Relaxed structures from a DFT study of the etch step (*O)2SiF(OH) + HF(g) + H2O(g) → (*O)SiF2(OH) + *OH + H2O(g) (HF breaking the Si-O back bond, with H2O as the proton's relay) on α-quartz SiO2(0001) with 9.7 geminal silanols per nm²

They can include metastable forms and reference structures, such as a clean host or a free molecule. Learned potentials proposed many of the starting structures, and made any amorphous part.

A slab (F2H30O84Si35), relaxed in r2SCAN+rVV10 with the first 56 atoms held:
151
Lattice="12.8783 0 0 -6.4392 11.153 0 0 0 25" pbc="T T F"
O 4.898 0.035 6
H 0.004 0.703 6.009
O 0.299 1.628 6
H 8.283 2.296 6.009
O 8.578 3.221 6
H 3.683 3.89 6.009
O 3.978 4.815 6
H -0.916 5.483 6.009
O -0.621 6.408 6
H 7.363 7.076 6.009
O 7.658 8.001 6
H 2.764 8.669 6.009
O 3.058 9.595 6
H -1.836 10.263 6.009
H 6.634 0.006 6.192
H 2.035 1.599 6.192
H 10.314 3.192 6.192
H 5.714 4.786 6.192
H 1.115 6.379 6.192
H -3.484 7.972 6.192
H 4.794 9.565 6.192
O 7.541 0.274 6.441
O 2.942 1.867 6.441
O -1.658 3.46 6.441
O 6.621 5.053 6.441
O 2.022 6.647 6.441
O -2.578 8.24 6.441
O 5.701 9.833 6.441
Si 4.106 0.968 7.098
Si -0.493 2.562 7.098
Si 7.786 4.155 7.098
Si 3.187 5.748 7.098
Si -1.413 7.341 7.098
Si 6.866 8.935 7.098
Si 2.267 10.528 7.098
O 9.677 0.513 7.697
O 5.077 2.107 7.697
O 0.478 3.7 7.697
O 8.757 5.293 7.697
O 4.157 6.887 7.697
O -0.442 8.48 7.697
O -5.042 10.073 7.697
O -0.869 1.538 8.291
O 7.41 3.131 8.291
O 2.81 4.724 8.291
O -1.789 6.317 8.291
O 6.49 7.911 8.291
O 1.891 9.504 8.291
O -2.709 11.097 8.291
Si 10.744 0.739 8.89
Si 6.144 2.333 8.89
Si 1.545 3.926 8.89
Si -3.054 5.519 8.89
Si 5.225 7.113 8.89
Si 0.625 8.706 8.89
Si -3.974 10.299 8.89
O 6.63 0.908 9.465
O 2.021 2.507 9.488
O 10.302 4.106 9.496
O 5.701 5.693 9.484
O 1.098 7.287 9.486
O -3.511 8.88 9.49
O 4.787 10.479 9.493
O 10.051 1.577 10.085
O 5.476 3.163 10.101
O 0.859 4.758 10.091
O 9.14 6.363 10.094
O 4.551 7.952 10.097
O -0.07 9.535 10.086
O -4.65 11.133 10.098
Si 1.734 1.474 10.697
Si 10.017 3.066 10.702
Si 5.435 4.661 10.699
Si 0.814 6.252 10.694
Si -3.773 7.854 10.712
Si 4.51 9.446 10.704
Si -0.114 11.033 10.67
O 4.86 0.115 11.301
O 0.275 1.672 11.354
O 8.563 3.29 11.366
O 3.97 4.859 11.352
O -0.636 6.459 11.368
O 7.672 8.086 11.423
O 3.049 9.664 11.362
O 7.437 0.097 11.819
O 2.859 1.709 11.838
O -1.727 3.273 11.834
O 6.567 4.908 11.826
O 1.957 6.478 11.816
O -2.619 8.1 11.818
O 5.641 9.677 11.84
Si 4.18 1.024 12.449
Si -0.433 2.58 12.492
Si 7.87 4.226 12.492
Si 3.259 5.791 12.463
Si -1.337 7.395 12.49
Si 6.929 9 12.535
Si 2.316 10.595 12.464
O 9.778 0.586 12.952
O 5.243 2.111 12.978
O 0.641 3.667 13.004
O 8.945 5.308 13.008
O 4.324 6.887 12.971
O -0.255 8.485 12.988
O -4.918 10.114 13.094
O 3.779 0.127 13.735
O -0.86 1.69 13.777
O 7.411 3.367 13.783
O 2.818 4.946 13.77
O -1.784 6.57 13.795
O 6.453 8.149 13.823
O 1.911 9.746 13.783
Si 10.706 0.872 14.248
Si 6.169 2.457 14.266
Si 1.559 4.069 14.274
Si -2.963 5.572 14.294
Si 5.231 7.197 14.28
Si 0.667 8.832 14.275
Si -3.883 10.402 14.297
O -2.077 4.301 14.794
O 6.912 1.202 14.964
O 2.314 2.823 15
O 5.969 5.947 14.971
O 1.419 7.574 14.967
O -3.201 9.148 15.034
H 4.355 9.832 14.958
O 4.83 10.682 14.953
H 10.366 3.494 15.135
H 6.502 0.341 15.175
H -0.32 4.772 15.224
H 5.568 5.077 15.172
H 0.995 6.714 15.169
H 8.905 1.648 15.318
O 9.862 1.812 15.284
H 1.842 2.048 15.324
H 4.292 3.147 15.283
O 5.245 3.338 15.292
O 0.639 4.965 15.279
H 3.301 7.807 15.262
O 4.253 8.029 15.314
H -1.191 9.493 15.336
O -0.244 9.713 15.308
F 1.747 0.12 15.367
H 8.098 6.274 15.44
O 9.056 6.174 15.51
H -3.731 8.682 15.722
H 5.762 10.153 16.515
F 8.042 8.348 16.92
H 5.234 8.82 17.007
H 7.192 8.847 17.047
O 5.911 9.483 17.205

A slab (F2H30O84Si35), relaxed in r2SCAN+rVV10 with the first 56 atoms held:
151
Lattice="12.8783 0 0 -6.4392 11.153 0 0 0 25" pbc="T T F"
O 4.898 0.035 6
H 0.004 0.703 6.009
O 0.299 1.628 6
H 8.283 2.296 6.009
O 8.578 3.221 6
H 3.683 3.89 6.009
O 3.978 4.815 6
H -0.916 5.483 6.009
O -0.621 6.408 6
H 7.363 7.076 6.009
O 7.658 8.001 6
H 2.764 8.669 6.009
O 3.058 9.595 6
H -1.836 10.263 6.009
H 6.634 0.006 6.192
H 2.035 1.599 6.192
H 10.314 3.192 6.192
H 5.714 4.786 6.192
H 1.115 6.379 6.192
H -3.484 7.972 6.192
H 4.794 9.565 6.192
O 7.541 0.274 6.441
O 2.942 1.867 6.441
O -1.658 3.46 6.441
O 6.621 5.053 6.441
O 2.022 6.647 6.441
O -2.578 8.24 6.441
O 5.701 9.833 6.441
Si 4.106 0.968 7.098
Si -0.493 2.562 7.098
Si 7.786 4.155 7.098
Si 3.187 5.748 7.098
Si -1.413 7.341 7.098
Si 6.866 8.935 7.098
Si 2.267 10.528 7.098
O 9.677 0.513 7.697
O 5.077 2.107 7.697
O 0.478 3.7 7.697
O 8.757 5.293 7.697
O 4.157 6.887 7.697
O -0.442 8.48 7.697
O -5.042 10.073 7.697
O -0.869 1.538 8.291
O 7.41 3.131 8.291
O 2.81 4.724 8.291
O -1.789 6.317 8.291
O 6.49 7.911 8.291
O 1.891 9.504 8.291
O -2.709 11.097 8.291
Si 10.744 0.739 8.89
Si 6.144 2.333 8.89
Si 1.545 3.926 8.89
Si -3.054 5.519 8.89
Si 5.225 7.113 8.89
Si 0.625 8.706 8.89
Si -3.974 10.299 8.89
O 6.64 0.91 9.461
O 2.018 2.507 9.486
O 10.289 4.109 9.514
O 5.695 5.692 9.488
O 1.11 7.278 9.453
O -3.507 8.882 9.497
O 4.804 10.492 9.511
O 10.034 1.582 10.078
O 5.47 3.162 10.1
O 0.837 4.75 10.08
O 9.142 6.365 10.094
O 4.558 7.959 10.091
O -0.063 9.534 10.092
O -4.643 11.134 10.103
Si 1.743 1.478 10.699
Si 9.993 3.064 10.715
Si 5.413 4.66 10.701
Si 0.791 6.251 10.655
Si -3.784 7.853 10.711
Si 4.518 9.445 10.711
Si -0.095 11.038 10.673
O 4.885 0.138 11.309
O 3.938 4.861 11.333
O -0.677 6.494 11.276
O 3.047 9.654 11.34
O 0.285 1.671 11.366
O 8.554 3.309 11.407
O 7.652 8.074 11.404
O 7.466 0.1 11.812
O 2.874 1.727 11.829
O 6.535 4.903 11.838
O 1.898 6.469 11.803
O -1.751 3.248 11.853
O -2.655 8.093 11.851
O 5.638 9.662 11.866
Si 3.21 5.792 12.438
Si -1.337 7.383 12.45
Si 4.199 1.054 12.45
Si -0.443 2.57 12.497
Si 7.822 4.223 12.533
Si 6.912 8.944 12.549
Si 2.332 10.573 12.462
O 4.238 6.942 12.897
O 9.832 0.524 12.96
O 5.255 2.132 13.003
O 0.584 3.701 13.003
O -0.266 8.463 12.982
O 8.861 5.334 13.082
O -4.918 10.022 13.158
O 3.778 0.135 13.712
O 2.772 4.949 13.744
O -1.731 6.471 13.718
O -0.847 1.686 13.796
O 7.377 3.376 13.829
O 6.429 8.042 13.801
O 1.919 9.698 13.756
Si 5.114 7.196 14.232
Si 10.728 0.849 14.271
Si 6.21 2.359 14.31
Si 1.527 4.071 14.265
Si -2.994 5.644 14.299
Si 0.675 8.799 14.26
Si -3.823 10.354 14.287
O 7.101 1.085 14.791
O 5.506 5.758 14.846
O 2.262 2.807 14.963
O -2.308 4.371 15.011
O 1.418 7.538 14.952
O -3.067 9.156 15.035
H 4.383 9.819 15.023
O 4.851 10.684 15.026
H 6.681 0.274 15.135
H 10.17 3.483 15.143
H 8.876 1.596 15.231
O 9.832 1.807 15.247
H 0.992 6.684 15.17
H -3.381 8.221 15.168
H 1.781 2.052 15.313
H -0.332 4.771 15.291
O 0.624 4.958 15.302
H 3.288 7.88 15.303
O 4.231 8.13 15.25
H -1.17 9.513 15.311
O -0.211 9.683 15.309
F 1.838 0.054 15.406
H 4.424 3.174 15.366
O -3.682 6.679 15.355
O 5.316 2.858 15.554
H 5.875 5.767 15.736
H 8.341 6.594 15.812
H 5.984 9.922 16.277
F 6.975 7.115 16.749
H 6.799 8.11 16.807
O 6.588 9.496 16.917
H -5.476 10.009 16.863

A slab (F2H30O84Si35), relaxed in r2SCAN+rVV10 with the first 56 atoms held:
151
Lattice="12.8783 0 0 -6.4392 11.153 0 0 0 25" pbc="T T F"
O 4.898 0.035 6
H 0.004 0.703 6.009
O 0.299 1.628 6
H 8.283 2.296 6.009
O 8.578 3.221 6
H 3.683 3.89 6.009
O 3.978 4.815 6
H -0.916 5.483 6.009
O -0.621 6.408 6
H 7.363 7.076 6.009
O 7.658 8.001 6
H 2.764 8.669 6.009
O 3.058 9.595 6
H -1.836 10.263 6.009
H 6.634 0.006 6.192
H 2.035 1.599 6.192
H 10.314 3.192 6.192
H 5.714 4.786 6.192
H 1.115 6.379 6.192
H -3.484 7.972 6.192
H 4.794 9.565 6.192
O 7.541 0.274 6.441
O 2.942 1.867 6.441
O -1.658 3.46 6.441
O 6.621 5.053 6.441
O 2.022 6.647 6.441
O -2.578 8.24 6.441
O 5.701 9.833 6.441
Si 4.106 0.968 7.098
Si -0.493 2.562 7.098
Si 7.786 4.155 7.098
Si 3.187 5.748 7.098
Si -1.413 7.341 7.098
Si 6.866 8.935 7.098
Si 2.267 10.528 7.098
O 9.677 0.513 7.697
O 5.077 2.107 7.697
O 0.478 3.7 7.697
O 8.757 5.293 7.697
O 4.157 6.887 7.697
O -0.442 8.48 7.697
O -5.042 10.073 7.697
O -0.869 1.538 8.291
O 7.41 3.131 8.291
O 2.81 4.724 8.291
O -1.789 6.317 8.291
O 6.49 7.911 8.291
O 1.891 9.504 8.291
O -2.709 11.097 8.291
Si 10.744 0.739 8.89
Si 6.144 2.333 8.89
Si 1.545 3.926 8.89
Si -3.054 5.519 8.89
Si 5.225 7.113 8.89
Si 0.625 8.706 8.89
Si -3.974 10.299 8.89
O 6.638 0.913 9.471
O 2.025 2.515 9.502
O 10.278 4.098 9.497
O 5.684 5.685 9.475
O 1.103 7.292 9.496
O -3.498 8.885 9.493
O 4.813 10.477 9.469
O 10.043 1.564 10.085
O 5.466 3.158 10.1
O 0.855 4.769 10.087
O 9.149 6.37 10.097
O 4.552 7.947 10.095
O -0.062 9.537 10.09
O -4.655 11.134 10.094
Si 1.73 1.472 10.702
Si 9.986 3.054 10.697
Si 5.416 4.657 10.69
Si 0.821 6.258 10.706
Si -3.76 7.862 10.717
Si 4.509 9.45 10.678
Si -0.104 11.035 10.677
O 4.863 0.111 11.294
O 0.262 1.68 11.342
O 3.036 9.691 11.285
O 8.524 3.254 11.357
O 3.96 4.843 11.366
O -0.614 6.495 11.403
O 7.683 8.109 11.421
O 7.44 0.099 11.836
O -1.765 3.272 11.833
O 6.555 4.914 11.807
O 1.964 6.469 11.833
O -2.614 8.105 11.833
O 5.618 9.669 11.832
O 2.849 1.685 11.855
Si 2.342 10.588 12.438
Si 4.17 0.985 12.459
Si -0.458 2.587 12.472
Si 7.839 4.208 12.471
Si 3.256 5.77 12.487
Si -1.331 7.418 12.529
Si 6.913 9.012 12.526
O 9.811 0.567 12.938
O 5.229 2.078 13
O 0.593 3.711 12.958
O 8.936 5.272 12.973
O 4.324 6.848 13.012
O -0.284 8.508 13.087
O -4.973 10.158 13.092
O 3.779 0.069 13.729
O 1.977 9.675 13.715
O -0.863 1.726 13.778
O 7.358 3.399 13.785
O 2.8 4.903 13.784
O -1.801 6.543 13.8
O 6.468 8.128 13.803
Si 1.495 4.066 14.248
Si 10.731 0.849 14.253
Si 6.171 2.42 14.273
Si -3.031 5.61 14.274
Si 5.235 7.215 14.303
Si 0.722 8.848 14.315
Si -3.882 10.324 14.271
O -3.262 9.009 14.904
O 4.925 10.703 14.936
O 6.975 1.227 14.989
O 2.173 2.77 14.968
O -2.26 4.363 14.956
O 6.015 5.955 14.976
O 1.409 7.564 15.021
H 1.647 1.981 15.145
H 4.252 3.208 15.098
H -3.697 8.166 15.143
H 6.663 0.299 15.16
H 10.218 3.487 15.15
H 0.974 6.701 15.176
H 4.485 9.867 15.161
H 8.884 1.605 15.265
O 9.84 1.796 15.251
H -0.363 4.789 15.253
O 0.596 4.976 15.258
H 5.583 5.138 15.268
H 7.944 6.25 15.276
O 8.897 6.447 15.309
H 3.338 7.834 15.316
O 4.291 8.035 15.346
F 1.863 0.062 15.415
O 5.189 3.195 15.354
O 0.011 9.867 15.354
H -0.6 9.651 16.093
H 3.267 1.04 16.684
H 4.638 1.746 16.757
O 4.1 1.054 17.17
F -1.49 9.895 17.438
H -1.806 10.815 17.357

A slab (F2H30O84Si35), relaxed in r2SCAN+rVV10 with the first 56 atoms held:
151
Lattice="12.8783 0 0 -6.4392 11.153 0 0 0 25" pbc="T T F"
O 4.898 0.035 6
H 0.004 0.703 6.009
O 0.299 1.628 6
H 8.283 2.296 6.009
O 8.578 3.221 6
H 3.683 3.89 6.009
O 3.978 4.815 6
H -0.916 5.483 6.009
O -0.621 6.408 6
H 7.363 7.076 6.009
O 7.658 8.001 6
H 2.764 8.669 6.009
O 3.058 9.595 6
H -1.836 10.263 6.009
H 6.634 0.006 6.192
H 2.035 1.599 6.192
H 10.314 3.192 6.192
H 5.714 4.786 6.192
H 1.115 6.379 6.192
H -3.484 7.972 6.192
H 4.794 9.565 6.192
O 7.541 0.274 6.441
O 2.942 1.867 6.441
O -1.658 3.46 6.441
O 6.621 5.053 6.441
O 2.022 6.647 6.441
O -2.578 8.24 6.441
O 5.701 9.833 6.441
Si 4.106 0.968 7.098
Si -0.493 2.562 7.098
Si 7.786 4.155 7.098
Si 3.187 5.748 7.098
Si -1.413 7.341 7.098
Si 6.866 8.935 7.098
Si 2.267 10.528 7.098
O 9.677 0.513 7.697
O 5.077 2.107 7.697
O 0.478 3.7 7.697
O 8.757 5.293 7.697
O 4.157 6.887 7.697
O -0.442 8.48 7.697
O -5.042 10.073 7.697
O -0.869 1.538 8.291
O 7.41 3.131 8.291
O 2.81 4.724 8.291
O -1.789 6.317 8.291
O 6.49 7.911 8.291
O 1.891 9.504 8.291
O -2.709 11.097 8.291
Si 10.744 0.739 8.89
Si 6.144 2.333 8.89
Si 1.545 3.926 8.89
Si -3.054 5.519 8.89
Si 5.225 7.113 8.89
Si 0.625 8.706 8.89
Si -3.974 10.299 8.89
O 6.632 0.91 9.467
O 2.007 2.504 9.49
O 10.296 4.107 9.505
O 5.69 5.689 9.484
O 1.108 7.289 9.484
O -3.492 8.88 9.475
O 4.787 10.48 9.493
O 10.048 1.578 10.085
O 5.471 3.163 10.099
O 0.859 4.759 10.09
O 9.14 6.364 10.091
O 4.561 7.953 10.101
O -0.068 9.535 10.087
O -4.652 11.127 10.101
Si 1.728 1.47 10.7
Si 10.01 3.065 10.708
Si 5.421 4.659 10.7
Si 0.819 6.253 10.69
Si -3.769 7.859 10.696
Si 4.515 9.447 10.706
Si -0.108 11.034 10.674
O 4.867 0.114 11.308
O -0.639 6.471 11.346
O 0.271 1.659 11.371
O 8.56 3.291 11.384
O 3.96 4.852 11.361
O 7.669 8.108 11.378
O 3.05 9.654 11.359
O 7.451 0.098 11.817
O 2.859 1.71 11.833
O -1.736 3.265 11.845
O 6.557 4.909 11.823
O 1.949 6.47 11.825
O -2.628 8.099 11.817
O 5.645 9.694 11.841
Si 4.18 1.028 12.448
Si -0.444 2.567 12.503
Si 7.853 4.229 12.5
Si 3.248 5.78 12.48
Si -1.332 7.404 12.472
Si 6.936 8.996 12.514
Si 2.322 10.582 12.465
O 9.804 0.552 12.959
O 5.243 2.122 12.966
O 0.619 3.664 13.015
O 8.916 5.321 13.023
O 4.308 6.869 12.995
O -0.256 8.494 12.975
O -4.903 10.09 13.103
O 3.78 0.147 13.741
O -0.881 1.701 13.802
O 7.388 3.387 13.799
O 2.796 4.927 13.779
O -1.763 6.556 13.772
O 6.47 8.106 13.766
O 1.906 9.742 13.782
Si 10.68 0.888 14.278
Si 6.149 2.464 14.269
Si 1.536 4.057 14.288
Si -3.003 5.655 14.292
Si 5.23 7.221 14.288
Si 0.657 8.836 14.27
Si -3.853 10.371 14.294
O -2.226 4.39 14.94
O 6.904 1.211 14.96
O 2.284 2.808 15.015
O 5.931 5.968 15.015
O 1.399 7.576 14.967
O -3.075 9.129 14.953
H 4.438 9.828 15.053
O 4.767 10.755 15.099
H 6.502 0.342 15.161
O 9.794 1.872 15.239
H 10.221 3.534 15.151
H 5.517 5.103 15.193
H 0.976 6.718 15.171
H 3.331 7.913 15.244
H 8.839 1.68 15.261
H 1.815 2.032 15.345
H 4.261 3.126 15.284
O 5.213 3.324 15.297
H -0.342 4.774 15.26
O 0.618 4.955 15.295
O 4.28 8.141 15.263
H -3.545 8.359 15.335
H -1.205 9.512 15.299
O -0.253 9.725 15.295
F 1.801 0.065 15.391
H 8.073 6.433 15.444
O 9.035 6.524 15.376
F 7.472 8.497 16.467
H 5.669 10.659 16.61
H 6.996 9.247 16.873
O 6.204 10.408 17.392
H 5.573 10.111 18.052

A slab (F2H28O83Si35), relaxed in r2SCAN+rVV10 with the first 56 atoms held:
148
Lattice="12.8783 0 0 -6.4392 11.153 0 0 0 25" pbc="T T F"
O 4.898 0.035 6
H 0.004 0.703 6.009
O 0.299 1.628 6
H 8.283 2.296 6.009
O 8.578 3.221 6
H 3.683 3.89 6.009
O 3.978 4.815 6
H -0.916 5.483 6.009
O -0.621 6.408 6
H 7.363 7.076 6.009
O 7.658 8.001 6
H 2.764 8.669 6.009
O 3.058 9.595 6
H -1.836 10.263 6.009
H 6.634 0.006 6.192
H 2.035 1.599 6.192
H 10.314 3.192 6.192
H 5.714 4.786 6.192
H 1.115 6.379 6.192
H -3.484 7.972 6.192
H 4.794 9.565 6.192
O 7.541 0.274 6.441
O 2.942 1.867 6.441
O -1.658 3.46 6.441
O 6.621 5.053 6.441
O 2.022 6.647 6.441
O -2.578 8.24 6.441
O 5.701 9.833 6.441
Si 4.106 0.968 7.098
Si -0.493 2.562 7.098
Si 7.786 4.155 7.098
Si 3.187 5.748 7.098
Si -1.413 7.341 7.098
Si 6.866 8.935 7.098
Si 2.267 10.528 7.098
O 9.677 0.513 7.697
O 5.077 2.107 7.697
O 0.478 3.7 7.697
O 8.757 5.293 7.697
O 4.157 6.887 7.697
O -0.442 8.48 7.697
O -5.042 10.073 7.697
O -0.869 1.538 8.291
O 7.41 3.131 8.291
O 2.81 4.724 8.291
O -1.789 6.317 8.291
O 6.49 7.911 8.291
O 1.891 9.504 8.291
O -2.709 11.097 8.291
Si 10.744 0.739 8.89
Si 6.144 2.333 8.89
Si 1.545 3.926 8.89
Si -3.054 5.519 8.89
Si 5.225 7.113 8.89
Si 0.625 8.706 8.89
Si -3.974 10.299 8.89
O 6.627 0.909 9.469
O 2.036 2.528 9.531
O 10.295 4.101 9.488
O 5.696 5.693 9.489
O 1.124 7.297 9.488
O -3.502 8.883 9.493
O 4.787 10.469 9.465
O 10.051 1.575 10.087
O 5.479 3.159 10.108
O 0.847 4.775 10.078
O 9.151 6.362 10.102
O 4.502 7.938 10.071
O -0.062 9.54 10.094
O -4.65 11.143 10.086
Si 1.734 1.47 10.721
Si 10.008 3.067 10.697
Si 5.422 4.66 10.699
Si 0.833 6.263 10.694
Si -3.788 7.856 10.709
Si 4.444 9.436 10.66
Si -0.105 11.039 10.683
O 4.87 0.121 11.324
O 0.261 1.686 11.342
O 2.972 9.696 11.266
O 8.555 3.301 11.361
O 3.96 4.839 11.36
O -0.617 6.528 11.354
O 7.643 8.088 11.385
O 7.431 0.131 11.844
O -1.746 3.289 11.834
O 6.553 4.908 11.828
O 1.965 6.461 11.833
O -2.651 8.112 11.842
O 5.522 9.625 11.833
O 2.847 1.65 11.894
Si 2.333 10.613 12.436
Si 4.162 0.955 12.506
Si -0.447 2.589 12.479
Si 7.848 4.218 12.491
Si 3.26 5.762 12.491
Si -1.326 7.441 12.482
Si 6.87 9.025 12.472
O 9.825 0.57 12.928
H -4.137 10.18 12.876
O -5.094 10.275 12.906
O 0.608 3.709 12.968
O 8.903 5.309 13.037
O 4.338 6.836 13.007
O -0.288 8.547 13.036
O 5.167 2.025 13.153
O 1.964 9.72 13.732
O -2.697 11.047 13.677
O -0.871 1.748 13.789
O 7.383 3.345 13.764
O 2.81 4.887 13.78
O -1.756 6.563 13.766
O 6.472 8.169 13.781
Si 10.71 0.892 14.262
Si 6.186 2.44 14.347
Si 1.522 4.041 14.258
Si -3.036 5.723 14.29
Si 5.256 7.238 14.286
Si 0.747 8.81 14.263
O 1.48 7.493 14.851
O 7.001 1.217 15.025
O 2.191 2.743 14.978
O 6.055 6.013 14.987
O 4.838 10.772 15.036
O -2.351 4.497 15.086
H 1.035 6.653 15.089
H 4.459 9.884 15.142
O 9.816 1.902 15.197
H 10.154 3.59 15.17
H 5.659 5.158 15.233
O -3.893 6.757 15.231
Si -3.061 10.741 15.215
H 6.622 0.37 15.318
H 8.872 1.671 15.269
H 1.622 2.041 15.315
H -0.34 4.791 15.27
O 0.622 4.951 15.278
H 8.026 6.598 15.263
H 3.347 7.847 15.257
O 4.293 8.074 15.305
O 5.333 3.366 15.391
O -0.011 9.68 15.419
H 4.396 3.144 15.484
H -3.3 8.416 15.47
F 1.908 0.025 15.572
O -2.758 9.224 15.619
H -0.857 9.322 15.733
F 4.32 0.497 16.101

A slab (F2H28O83Si35), relaxed in r2SCAN+rVV10 with the first 56 atoms held:
148
Lattice="12.8783 0 0 -6.4392 11.153 0 0 0 25" pbc="T T F"
O 4.898 0.035 6
H 0.004 0.703 6.009
O 0.299 1.628 6
H 8.283 2.296 6.009
O 8.578 3.221 6
H 3.683 3.89 6.009
O 3.978 4.815 6
H -0.916 5.483 6.009
O -0.621 6.408 6
H 7.363 7.076 6.009
O 7.658 8.001 6
H 2.764 8.669 6.009
O 3.058 9.595 6
H -1.836 10.263 6.009
H 6.634 0.006 6.192
H 2.035 1.599 6.192
H 10.314 3.192 6.192
H 5.714 4.786 6.192
H 1.115 6.379 6.192
H -3.484 7.972 6.192
H 4.794 9.565 6.192
O 7.541 0.274 6.441
O 2.942 1.867 6.441
O -1.658 3.46 6.441
O 6.621 5.053 6.441
O 2.022 6.647 6.441
O -2.578 8.24 6.441
O 5.701 9.833 6.441
Si 4.106 0.968 7.098
Si -0.493 2.562 7.098
Si 7.786 4.155 7.098
Si 3.187 5.748 7.098
Si -1.413 7.341 7.098
Si 6.866 8.935 7.098
Si 2.267 10.528 7.098
O 9.677 0.513 7.697
O 5.077 2.107 7.697
O 0.478 3.7 7.697
O 8.757 5.293 7.697
O 4.157 6.887 7.697
O -0.442 8.48 7.697
O -5.042 10.073 7.697
O -0.869 1.538 8.291
O 7.41 3.131 8.291
O 2.81 4.724 8.291
O -1.789 6.317 8.291
O 6.49 7.911 8.291
O 1.891 9.504 8.291
O -2.709 11.097 8.291
Si 10.744 0.739 8.89
Si 6.144 2.333 8.89
Si 1.545 3.926 8.89
Si -3.054 5.519 8.89
Si 5.225 7.113 8.89
Si 0.625 8.706 8.89
Si -3.974 10.299 8.89
O 6.616 0.919 9.497
O 2.019 2.502 9.472
O 10.29 4.103 9.498
O 5.682 5.684 9.469
O 1.068 7.289 9.525
O -3.47 8.88 9.453
O 4.811 10.487 9.499
O 10.026 1.565 10.073
O 5.455 3.171 10.081
O 0.833 4.749 10.081
O 9.144 6.378 10.087
O 4.589 7.955 10.113
O -0.066 9.546 10.084
O -4.621 11.127 10.12
Si 1.763 1.481 10.696
Si 9.987 3.052 10.688
Si 5.41 4.661 10.687
Si 0.773 6.23 10.714
Si -3.739 7.878 10.689
Si 4.549 9.453 10.714
Si -0.086 11.031 10.704
O 8.525 3.274 11.339
O 3.946 4.848 11.345
O 4.912 0.095 11.411
O 0.305 1.667 11.361
O -0.671 6.421 11.415
O 7.719 8.186 11.379
O 3.082 9.65 11.354
O 7.5 0.088 11.82
O 2.915 1.76 11.8
O -1.762 3.233 11.824
O 6.553 4.934 11.799
O -2.597 8.118 11.803
O 1.897 6.408 11.86
O 5.673 9.699 11.859
Si 4.262 1.15 12.442
Si 7.867 4.26 12.44
Si -0.45 2.569 12.472
Si 3.198 5.708 12.489
Si -1.351 7.399 12.516
Si 2.372 10.575 12.473
Si 6.915 8.939 12.557
O 5.373 2.281 12.807
O 8.98 5.337 12.889
O 9.852 0.54 12.974
O 0.568 3.72 12.959
O -0.245 8.463 13.012
O 4.188 6.818 13.064
O -5.001 9.921 13.437
O 6.419 7.877 13.645
O -0.832 1.716 13.787
O 7.452 3.49 13.805
O 2.795 4.792 13.768
O 1.959 9.699 13.768
O 3.907 0.464 13.873
O -1.863 6.638 13.851
Si 6.23 2.496 14.178
Si 10.781 0.826 14.279
Si 1.472 4.017 14.261
Si -3.059 5.621 14.255
Si 5.17 7.129 14.309
Si 0.691 8.84 14.279
H 3.246 0.972 14.365
O 7.005 1.219 14.793
O -2.225 4.367 14.86
F -2.974 9.248 14.942
H 6.593 0.365 15.039
O 2.114 2.688 14.97
O 5.889 5.876 15.039
O 1.388 7.588 15.032
Si -4.484 9.758 14.963
O 5.016 10.693 14.954
H 10.251 3.508 15.107
H -0.375 4.773 15.234
H 5.486 5.009 15.231
H 7.841 5.99 15.206
H 0.956 6.734 15.218
H -1.147 9.709 15.215
H 4.603 9.842 15.192
H 8.929 1.596 15.251
O 9.887 1.764 15.285
H 4.318 3.046 15.254
O 5.263 3.249 15.27
O 0.59 4.927 15.285
O 8.771 6.268 15.325
H 3.361 7.921 15.32
O 4.322 8.076 15.336
O -0.185 9.808 15.267
H 1.537 2.082 15.448
F 1.917 0.048 15.621
H 7.983 7.899 16.002
O 7.618 8.798 15.982
